Relaxed point defects in Nb3YO6 (P6322)

Each is one defect in a periodic cell, named by the atoms that it adds and removes. Nearby atoms may have rearranged, and its site needn't be the most stable one. Unless it was free, the lattice is the bulk crystal's, which may come from another functional.

One interstitial He atom (HeNb18O36Y6), relaxed in r2SCAN with the lattice free:
61
Lattice="-7.5817 -4.3773 0 7.5817 -4.3773 0 0 0 11.5668" pbc="T T T"
O 0.834 -7.242 1.29
O -1.652 -5.835 1.303
O 3.399 -5.836 1.298
O -4.233 -4.4 1.303
O 0.822 -4.396 1.298
O 5.857 -4.403 1.29
O -1.7 -2.882 1.303
O 3.357 -2.885 1.298
O 0.887 -1.472 1.29
He -0.001 -8.75 2.889
Y -5.039 -5.841 2.889
Y -0.001 -5.812 2.889
Y 5.037 -5.841 2.889
O -0.836 -7.242 4.488
O -3.401 -5.836 4.48
O 1.65 -5.835 4.476
O -5.859 -4.403 4.488
O -0.825 -4.396 4.48
O 4.231 -4.4 4.476
O -3.359 -2.885 4.48
O 1.697 -2.882 4.476
O -0.889 -1.472 4.488
Nb 0.837 -7.299 5.785
Nb -1.69 -5.82 5.79
Nb 3.362 -5.822 5.785
Nb -4.201 -4.374 5.79
Nb 0.852 -4.372 5.785
Nb 5.905 -4.372 5.785
Nb -1.693 -2.923 5.79
Nb 3.364 -2.923 5.785
Nb 0.837 -1.446 5.785
O -0.875 -7.287 7.092
O -3.358 -5.862 7.094
O 1.696 -5.861 7.091
O -5.879 -4.347 7.092
O -0.823 -4.346 7.094
O 4.23 -4.347 7.091
O -3.404 -2.908 7.094
O 1.652 -2.909 7.091
O -0.831 -1.483 7.092
Y -2.527 -7.291 8.672
Y 2.525 -7.291 8.672
Y -0.001 -2.911 8.672
O 0.873 -7.287 10.253
O -1.698 -5.861 10.254
O 3.356 -5.862 10.251
O -4.232 -4.347 10.254
O 0.821 -4.346 10.251
O 5.877 -4.347 10.253
O -1.654 -2.909 10.254
O 3.402 -2.908 10.251
O 0.829 -1.483 10.253
Nb -0.839 -7.299 11.56
Nb -3.365 -5.822 11.56
Nb 1.688 -5.82 11.555
Nb -5.907 -4.372 11.56
Nb -0.854 -4.372 11.56
Nb 4.199 -4.374 11.555
Nb -3.366 -2.923 11.56
Nb 1.691 -2.923 11.555
Nb -0.839 -1.446 11.56
